Relaxed surfaces of Mg3Rh4Al (R-3m)

Miller indices refer to the conventional cell with roughly a = 4.3 Å, c = 21.2 Å. A slab's termination, or an adsorbate's site, needn't be the most stable one. Unless it was free, the lattice is the bulk crystal's, which may come from another functional.

A (11-20) slab (5 Al, 15 Mg and 20 Rh atoms), relaxed in r2SCAN:
40
Lattice="7.4824 0 0 2.4941 7.0594 0 0 0 22.9799" pbc="T T F"
Mg 2.507 1.73 7.014
Mg 7.47 5.329 7.014
Mg 0 0 7.071
Rh 5.009 1.019 7.222
Rh 4.968 6.04 7.222
Rh 7.44 2.73 7.309
Al 4.988 3.53 7.35
Rh 2.536 4.33 7.309
Mg 3.741 0 9.296
Rh 1.262 0.96 9.264
Al 1.247 3.53 9.346
Rh 8.715 6.099 9.264
Mg 6.234 1.723 9.375
Rh 3.724 2.689 9.382
Rh 6.252 4.371 9.382
Mg 3.742 5.337 9.375
Mg 0 0 11.49
Rh 4.96 0.943 11.49
Mg 2.452 1.713 11.49
Rh 7.483 2.716 11.49
Al 4.988 3.53 11.49
Rh 2.494 4.343 11.49
Mg 7.525 5.347 11.49
Rh 5.017 6.116 11.49
Mg 6.234 1.723 13.605
Rh 3.724 2.689 13.598
Al 1.247 3.53 13.633
Rh 6.252 4.371 13.598
Mg 3.742 5.337 13.605
Mg 3.741 0 13.684
Rh 1.262 0.96 13.716
Rh 8.715 6.099 13.716
Al 4.988 3.53 15.63
Rh 7.44 2.73 15.671
Rh 2.536 4.33 15.671
Rh 5.009 1.019 15.758
Rh 4.968 6.04 15.758
Mg 0 0 15.909
Mg 2.507 1.73 15.965
Mg 7.47 5.329 15.965

A (01-18) slab (5 Al, 15 Mg and 20 Rh atoms), relaxed in r2SCAN:
40
Lattice="4.32 0 0 0 12.2216 0 0 0 23.1052" pbc="T T F"
Mg 2.16 0.059 7.067
Mg 2.16 6.08 7.112
Mg 2.16 9.208 7.132
Rh 0 4.441 7.281
Rh 0 7.661 7.289
Rh 0 1.583 7.374
Al 2.16 3.038 7.407
Rh 0 10.797 7.383
Al 0 0.005 9.416
Rh 2.16 1.454 9.377
Rh 2.16 4.588 9.363
Mg 0 6.127 9.374
Rh 2.16 7.702 9.4
Mg 0 9.173 9.394
Rh 2.16 10.745 9.41
Mg 0 3.073 9.483
Rh 0 1.465 11.508
Mg 2.16 6.151 11.519
Rh 0 10.662 11.512
Mg 2.16 3.065 11.553
Rh 0 4.666 11.597
Rh 0 7.69 11.593
Al 2.16 9.176 11.553
Mg 2.16 12.202 11.587
Mg 0 3.057 13.623
Mg 0 0.004 13.732
Rh 2.16 1.543 13.743
Rh 2.16 4.677 13.729
Al 0 6.126 13.689
Rh 2.16 7.607 13.695
Mg 0 9.179 13.711
Rh 2.16 10.65 13.705
Al 2.16 3.093 15.698
Rh 0 4.547 15.731
Rh 0 7.556 15.722
Rh 0 1.689 15.824
Rh 0 10.691 15.816
Mg 2.16 0.05 15.993
Mg 2.16 6.072 16.039
Mg 2.16 9.144 15.973

A (0001) slab (4 Al, 12 Mg and 16 Rh atoms), relaxed in r2SCAN with the first 14 atoms held:
32
Lattice="4.32 0 0 0 7.4824 0 0 0 28.4588" pbc="T T F"
Al 0 2.494 11.656
Al 2.16 6.235 11.656
Rh 0 0 12.475
Rh 2.16 3.741 12.475
Mg 2.16 1.247 13.445
Mg 0 4.988 13.445
Rh 0 2.494 14.229
Rh 2.16 6.235 14.229
Mg 0 0 15.186
Mg 2.16 3.741 15.186
Rh 2.16 1.247 16.143
Rh 0 4.988 16.143
Mg 0 2.494 16.927
Mg 2.16 6.235 16.927
Rh 0 0 7.446
Mg 2.16 1.328 8.079
Mg 0 4.94 8.145
Rh 2.16 6.298 9.039
Rh 0 2.432 9.118
Mg 2.16 3.776 9.855
Mg 0 7.447 9.945
Rh 2.16 1.266 10.838
Rh 0 4.968 10.81
Rh 2.16 3.764 17.946
Rh 0 7.458 17.941
Al 2.16 1.287 18.602
Al 0 4.943 18.696
Rh 2.16 6.273 19.512
Rh 0 2.457 19.608
Mg 2.16 3.875 20.551
Mg 0 7.28 20.652
Rh 2.16 1.264 20.947

A (10-11) slab (6 Al, 18 Mg and 24 Rh atoms), relaxed in r2SCAN with the first 18 atoms held:
48
Lattice="7.4871 0 0 2.4926 8.2726 0 0 0 25.3925" pbc="T T F"
Rh 4.93 0.77 10.854
Rh 6.177 4.907 10.854
Mg 2.472 1.511 11.308
Mg 3.719 5.647 11.308
Rh 7.416 2.277 11.777
Rh 8.662 6.414 11.777
Al 4.99 3.008 12.225
Al 6.236 7.145 12.225
Rh 2.564 3.739 12.672
Rh 3.81 7.876 12.672
Mg 6.261 0.369 13.141
Mg 7.507 4.506 13.141
Rh 3.803 1.11 13.595
Rh 5.049 5.246 13.595
Mg 1.246 1.88 14.067
Mg 2.493 6.017 14.067
Rh 6.177 2.651 14.538
Rh 7.423 6.787 14.538
Rh 4.989 3.015 7.434
Mg 2.459 3.776 7.547
Mg 3.666 7.914 7.612
Rh 6.143 0.572 8.129
Rh 7.319 4.392 8.142
Al 3.725 1.208 8.684
Al 4.949 5.206 8.682
Rh 1.307 1.872 8.924
Rh 2.569 5.983 8.915
Mg 7.522 6.76 9.27
Mg 6.265 2.62 9.575
Rh 5.069 7.499 9.821
Rh 3.754 3.381 9.952
Mg 2.494 8.256 10.346
Mg 8.726 4.155 10.36
Mg 3.673 3.401 14.968
Mg 4.926 7.541 14.971
Rh 8.665 4.161 15.523
Rh 7.398 0.019 15.562
Al 6.22 4.89 15.738
Al 4.983 0.761 15.875
Rh 2.646 1.47 16.446
Rh 3.852 5.595 16.446
Mg 7.545 2.22 16.889
Mg 8.822 6.381 16.906
Rh 5.061 3.054 17.102
Rh 6.328 7.061 17.093
Mg 3.919 7.851 17.748
Mg 2.485 3.754 17.791
Rh 7.047 4.638 17.947
